Relaxed surfaces of Hf2S3 (Fddd)

Miller indices refer to the conventional cell with roughly a = 10.2 Å, b = 7.2 Å, c = 21.7 Å. A slab's termination, or an adsorbate's site, needn't be the most stable one. Unless it was free, the lattice is the bulk crystal's, which may come from another functional.

A (001) slab (8 Hf and 12 S atoms), relaxed in RPBE:
20
Lattice="6.3163 0 0 -2.0644 5.9694 0 0 0 24.2161" pbc="T T F"
S 1.457 0.091 7.507
S 3.827 2.894 7.507
Hf -0.516 1.492 8.065
Hf 2.642 1.492 9.376
Hf -1.548 4.477 9.413
S 0.634 3.122 9.481
S 2.586 5.832 9.481
Hf -0.516 1.492 11.231
S 3.653 2.985 11.217
S -0.433 5.969 11.217
S 4.685 0.001 12.999
S 0.599 2.984 12.999
Hf -1.548 4.477 12.985
S 1.666 0.138 14.736
S 3.618 2.847 14.736
Hf -0.516 1.492 14.803
Hf 1.61 4.477 14.84
Hf -1.548 4.477 16.151
S 0.425 3.075 16.709
S 2.795 5.879 16.709

A (001) slab with H added as an adsorbate (1 H, 8 Hf and 12 S atoms), relaxed in RPBE with the first 13 atoms held:
21
Lattice="6.3163 0 0 -2.0644 5.9694 0 0 0 24.2161" pbc="T T F"
S 1.457 0.091 6.257
S 3.827 2.894 6.257
Hf -0.516 1.492 6.815
Hf 2.642 1.492 8.126
S 0.634 3.122 8.231
Hf -1.548 4.477 8.163
S 2.586 5.832 8.231
Hf -0.516 1.492 9.981
S 3.653 2.985 9.967
S -0.433 5.969 9.967
S 4.685 0.001 11.749
S 0.599 2.984 11.749
Hf -1.548 4.477 11.735
S 1.615 0.059 13.593
Hf -0.517 1.494 13.557
S 3.672 2.931 13.601
Hf 1.611 4.477 13.609
Hf -1.544 4.484 15.246
S 0.513 3.009 15.389
S 2.705 5.945 15.389
H -1.538 4.491 17.092

A (001) slab with H added as an adsorbate (1 H, 8 Hf and 12 S atoms), relaxed in RPBE with the first 13 atoms held:
21
Lattice="6.3163 0 0 -2.0644 5.9694 0 0 0 24.2161" pbc="T T F"
S 1.457 0.091 6.257
S 3.827 2.894 6.257
Hf -0.516 1.492 6.815
Hf 2.642 1.492 8.126
S 0.634 3.122 8.231
Hf -1.548 4.477 8.163
S 2.586 5.832 8.231
Hf -0.516 1.492 9.981
S 3.653 2.985 9.967
S -0.433 5.969 9.967
S 4.685 0.001 11.749
S 0.599 2.984 11.749
Hf -1.548 4.477 11.735
S 3.652 2.752 13.265
Hf 5.778 1.54 13.586
S -0.48 5.967 13.577
Hf 1.776 4.418 13.81
Hf 4.543 4.368 14.988
H 2.761 3.677 15.326
S 4.809 0.181 15.501
S 0.303 3.1 15.513
